Relaxed surfaces of AgTe2Bi4 (P-3m1)

Miller indices refer to the conventional cell with roughly a = 4.5 Å, c = 26.4 Å. A slab's termination, or an adsorbate's site, needn't be the most stable one. Unless it was free, the lattice is the bulk crystal's, which may come from another functional.

A (0001) slab (2 Ag, 8 Bi and 4 Te atoms), relaxed in r2SCAN+rVV10 with the first 8 atoms held:
14
Lattice="4.4878 0 0 -2.2439 3.8866 0 0 0 38.19" pbc="T T F"
Ag 2.244 1.296 12.126
Ag 0 2.591 13.707
Te 2.244 1.296 14.965
Bi 0 0 16.958
Te 0 2.591 18.604
Bi 2.244 1.296 21.14
Bi 0 0 22.766
Bi 0 2.591 25.238
Te 2.244 1.296 7.244
Bi 0 0 8.864
Te 0 2.591 10.874
Bi 2.244 1.296 26.858
Bi 0 0 29.36
Bi 0 2.591 30.985
